Relaxed structures: Pnma PtGe(001) on Fd-3m HfW2(100)

4 cells of PtGe(001) on 3 of HfW2(100), with [010] along [001]; the film is strained by +1.8% and −1.5% in the plane and +0.0% along its normal. The learned potential PET-MAD placed the film on the substrate, for up to three pairs of terminations. DFT then relaxed up to 6 Å on each side of the interface, with the rest of the substrate held and the rest of the film rigid, and the same atoms of each slab alone.

The interface (32 Ge, 21 Hf, 32 Pt and 42 W atoms), relaxed in r2SCAN+rVV10:
127
Lattice="5.3444 5.3444 0 -10.6888 5.3444 0 0 0 38.4" pbc="T T F"
W -8.012 4.111 7.1
W -2.668 4.111 7.1
W 2.676 4.111 7.1
W -8.011 6.581 7.102
W -2.667 6.581 7.102
W 2.677 6.581 7.102
Hf -10.683 5.346 7.949
Hf -5.339 5.346 7.949
Hf 0.006 5.346 7.949
W -4.009 2.676 8.823
W -1.326 2.672 8.823
W 1.336 2.676 8.823
W -6.67 8.017 8.823
W -4.009 8.021 8.823
W -1.326 8.017 8.823
Hf -8.012 5.344 9.77
Hf -2.668 5.344 9.77
Hf 2.676 5.344 9.77
W 0.002 1.333 10.724
W -5.342 4.009 10.726
W 0.003 4.009 10.726
W -5.342 6.678 10.724
W 0.002 6.678 10.724
W -5.342 9.354 10.726
Hf -2.672 2.673 11.656
Hf 2.672 2.673 11.656
Hf -2.672 8.017 11.656
W -9.353 5.344 12.625
W -6.681 5.344 12.625
W -4.008 5.344 12.625
W -1.336 5.344 12.625
W 1.336 5.344 12.625
W 4.008 5.344 12.625
Hf -5.344 2.672 13.569
Hf 0 2.672 13.569
Hf -5.344 8.017 13.569
W -8.02 4.011 14.508
W -2.667 4.002 14.52
W 2.671 4.005 14.523
W -8.021 6.682 14.519
W -2.675 6.679 14.506
W 2.675 6.678 14.529
Hf -0.001 0.004 15.479
Hf -5.353 5.343 15.47
Hf 0.005 5.333 15.454
W -3.99 2.684 16.424
W -1.331 2.651 16.442
W 1.343 2.663 16.439
W -6.694 8.01 16.417
W -4.018 8.026 16.37
W -1.339 8.021 16.392
Hf -2.703 5.332 17.286
Hf 2.687 5.336 17.32
Hf -8.037 5.356 17.304
W -0.025 6.652 18.217
W -5.365 3.999 18.313
W 0.04 4.034 18.258
W -5.326 6.668 18.267
W -5.331 9.339 18.295
W 0.012 1.352 18.379
Hf -2.726 8.042 19.053
Hf -2.691 2.673 19.262
Hf -8.003 7.982 19.301
Ge -1.501 5.222 19.922
Pt -6.827 5.381 20.045
Ge 1.487 5.457 19.967
Pt 3.898 5.132 20.147
Ge -9.246 5.312 20.058
Pt -3.909 5.418 20.19
Pt -0.684 7.495 20.684
Ge -5.095 7.797 20.731
Pt 0.138 3.454 20.879
Pt -3.531 1.929 21.791
Pt -2.865 8.925 21.788
Ge -1.006 1.586 21.854
Ge -5.224 4.087 21.868
Pt -8.628 7.009 21.885
Ge 3.1 3.956 22.221
Ge -2.579 6.449 22.166
Ge 0.201 5.406 22.791
Ge -6.37 7.029 23.057
Ge -9.563 4.808 23.313
Ge -2.584 3.307 23.51
Pt -0.167 2.966 23.913
Pt -6.457 4.681 23.931
Pt 2.455 5.618 23.983
Pt -3.917 7.469 24.055
Pt -1.84 5.43 24.475
Pt -6.106 9.179 24.541
Pt -4.598 2.593 24.68
Pt -8.602 6.565 24.675
Ge -0.691 0.978 25.243
Ge -4.441 5.25 25.233
Ge -1.766 7.941 25.208
Ge 1.93 3.647 25.275
Ge -0.74 4.006 26.352
Ge -7.42 5.342 26.352
Ge 1.932 6.678 26.352
Ge -4.748 8.015 26.352
Pt -3.293 3.911 27.001
Pt -9.974 5.247 27.001
Pt -0.621 6.583 27.001
Pt -7.302 7.92 27.001
Pt -1.304 1.895 27.634
Pt 1.368 4.567 27.634
Pt -5.312 5.903 27.634
Pt -2.64 8.575 27.634
Ge 1.237 2.042 28.269
Ge -5.444 3.379 28.269
Ge 3.909 4.715 28.269
Ge -2.772 6.051 28.269
Ge -2.513 3.107 29.468
Ge 0.159 5.779 29.468
Ge -6.521 7.115 29.468
Ge -3.849 9.787 29.468
Pt 0.008 3.253 30.106
Pt -6.672 4.59 30.106
Pt 2.681 5.926 30.106
Pt -4 7.262 30.106
Pt -4.706 2.626 30.523
Pt -2.034 5.298 30.523
Pt -8.714 6.635 30.523
Pt -6.042 9.307 30.523
Ge -0.51 1.105 31.309
Ge 2.162 3.777 31.309
Ge -4.519 5.113 31.309
Ge -1.846 7.785 31.309

The strained slab of Pnma PtGe(001) alone (32 Ge and 32 Pt atoms), relaxed in r2SCAN+rVV10:
64
Lattice="5.3444 5.3444 0 -10.6888 5.3444 0 0 0 25.6" pbc="T T F"
Ge -0.833 4.016 7.171
Ge -7.514 5.353 7.164
Ge 1.828 6.699 7.162
Ge -4.851 8.035 7.169
Pt -3.346 3.857 8.145
Pt -10.019 5.199 8.145
Pt -0.679 6.524 8.145
Pt -7.367 7.852 8.146
Pt -1.411 1.902 8.484
Pt 1.28 4.593 8.485
Pt -5.406 5.923 8.485
Pt -2.74 8.589 8.486
Ge 1.108 2.071 9.027
Ge -5.56 3.395 9.026
Ge 3.805 4.719 9.033
Ge -2.888 6.068 9.034
Ge -2.561 3.082 10.349
Ge 0.113 5.756 10.349
Ge -6.571 7.089 10.349
Ge -3.894 9.766 10.349
Pt 2.666 5.856 10.949
Pt -0.009 3.187 10.954
Pt -6.686 4.521 10.95
Pt -4.017 7.195 10.952
Pt -4.664 2.525 11.636
Pt -1.993 5.199 11.635
Pt -8.673 6.534 11.639
Pt -6 9.206 11.633
Ge -0.567 1.079 12.23
Ge 2.105 3.752 12.23
Ge -4.575 5.088 12.23
Ge -1.903 7.76 12.23
Ge -0.768 3.946 13.36
Ge -7.448 5.282 13.36
Ge 1.904 6.618 13.36
Ge -4.776 7.954 13.36
Pt -3.322 3.851 14.009
Pt -10.002 5.187 14.009
Pt -0.649 6.523 14.009
Pt -7.33 7.859 14.009
Pt -1.332 1.834 14.642
Pt 1.34 4.506 14.642
Pt -5.34 5.842 14.642
Pt -2.668 8.515 14.642
Ge 1.209 1.982 15.278
Ge -5.472 3.318 15.278
Ge 3.881 4.654 15.278
Ge -2.8 5.99 15.278
Ge -2.541 3.046 16.477
Ge 0.131 5.719 16.477
Ge -6.549 7.055 16.477
Ge -3.877 9.727 16.477
Pt -0.02 3.193 17.114
Pt -6.7 4.529 17.114
Pt 2.652 5.865 17.114
Pt -4.028 7.201 17.114
Pt -4.734 2.566 17.531
Pt -2.062 5.238 17.531
Pt -8.743 6.574 17.531
Pt -6.07 9.246 17.531
Ge -0.538 1.044 18.317
Ge 2.134 3.716 18.317
Ge -4.547 5.052 18.317
Ge -1.874 7.724 18.317

The interface (32 Ge, 21 Hf, 32 Pt and 42 W atoms), relaxed in r2SCAN+rVV10:
127
Lattice="5.3444 5.3444 0 -10.6888 5.3444 0 0 0 38.4" pbc="T T F"
Hf -5.333 2.675 7.019
Hf 0.011 2.675 7.019
Hf -5.333 8.019 7.019
W -8.007 4.025 7.735
W -2.662 4.025 7.735
W 2.682 4.025 7.735
W -8.011 6.67 7.738
W -2.667 6.67 7.738
W 2.678 6.67 7.738
Hf -10.684 5.343 8.674
Hf -5.339 5.343 8.674
Hf 0.005 5.343 8.674
W -4.005 2.674 9.603
W -1.333 2.673 9.602
W 1.34 2.674 9.603
W -6.677 8.017 9.602
W -4.005 8.018 9.603
W -1.333 8.017 9.602
Hf -8.015 5.344 10.532
Hf -2.67 5.344 10.532
Hf 2.674 5.344 10.532
W 0.002 1.332 11.49
W -5.343 4.011 11.489
W 0.001 4.011 11.489
W -5.343 6.677 11.49
W 0.002 6.677 11.49
W -5.343 9.355 11.489
Hf -2.672 2.672 12.436
Hf 2.672 2.672 12.436
Hf -2.672 8.017 12.436
W -9.353 5.344 13.381
W -6.681 5.344 13.381
W -4.008 5.344 13.381
W -1.336 5.344 13.381
W 1.336 5.344 13.381
W 4.008 5.344 13.381
Hf -5.339 2.673 14.344
Hf -0.009 2.671 14.328
Hf -5.335 8.02 14.334
W -8.008 4.01 15.269
W -2.687 4.003 15.288
W 2.678 4.009 15.265
W -7.999 6.68 15.271
W -2.665 6.668 15.288
W 2.652 6.678 15.289
Hf -5.321 5.355 16.238
Hf -0.012 5.353 16.239
Hf -5.341 10.684 16.237
W -1.337 2.651 17.141
W 1.318 2.679 17.1
W -4.007 8.027 17.142
W -1.301 8.014 17.13
W -4.042 2.675 17.248
W -6.627 8.035 17.164
Hf -8.003 5.334 18.044
Hf 2.711 5.312 18.049
Hf -2.703 5.306 18.142
W -0.031 4.106 18.939
W 0.111 1.309 19.036
W -5.447 4.191 19.044
W -5.332 9.449 19.122
W -5.305 6.733 19.199
W -0.203 6.679 19.214
Ge -8.065 7.877 19.368
Pt -2.641 7.909 19.431
Ge -2.477 2.573 19.533
Ge 1.41 5.204 20.658
Ge -8.543 4.518 20.797
Pt 3.778 5.499 20.906
Ge -3.953 5.299 21.063
Pt 0.829 2.866 21.237
Pt -1.754 4.342 21.183
Pt -7.069 6.445 21.205
Pt -6.125 3.557 21.429
Pt -3.77 2.075 21.678
Pt -5.179 8.716 21.746
Ge -0.973 6.558 22.041
Ge 0.397 0.729 22.382
Ge 3.022 3.422 22.356
Ge -3.918 7.064 22.996
Ge -0.081 3.651 23.387
Ge -6.615 4.942 23.392
Ge 2.926 6.221 23.391
Pt -2.5 3.419 24.006
Pt -6.412 7.393 24.001
Pt -9.054 4.687 24.099
Pt 0.337 6.085 24.12
Pt -1.876 7.875 24.191
Pt 2.286 4.077 24.723
Pt -4.519 5.387 24.714
Pt -0.362 1.417 24.761
Ge -4.631 2.918 25.227
Ge -1.933 5.512 25.241
Ge -8.522 6.852 25.305
Ge -5.864 9.503 25.329
Ge -1.673 2.644 26.424
Ge 0.999 5.316 26.424
Ge -5.682 6.653 26.424
Ge -3.01 9.325 26.424
Pt 0.904 2.763 27.073
Pt -5.777 4.099 27.073
Pt 3.576 5.435 27.073
Pt -3.105 6.771 27.073
Pt -3.785 2.08 27.706
Pt -1.113 4.752 27.706
Pt -7.793 6.088 27.706
Pt -5.121 8.761 27.706
Ge 0.371 0.612 28.341
Ge 3.043 3.285 28.341
Ge -3.637 4.621 28.341
Ge -0.965 7.293 28.341
Ge 0.099 3.543 29.54
Ge -6.581 4.88 29.54
Ge 2.772 6.216 29.54
Ge -3.909 7.552 29.54
Pt -2.426 3.393 30.178
Pt -9.107 4.729 30.178
Pt 0.246 6.065 30.178
Pt -6.434 7.401 30.178
Pt -0.381 1.35 30.595
Pt 2.291 4.022 30.595
Pt -4.39 5.358 30.595
Pt -1.717 8.031 30.595
Ge -4.575 2.874 31.381
Ge -1.903 5.546 31.381
Ge -8.584 6.882 31.381
Ge -5.911 9.554 31.381
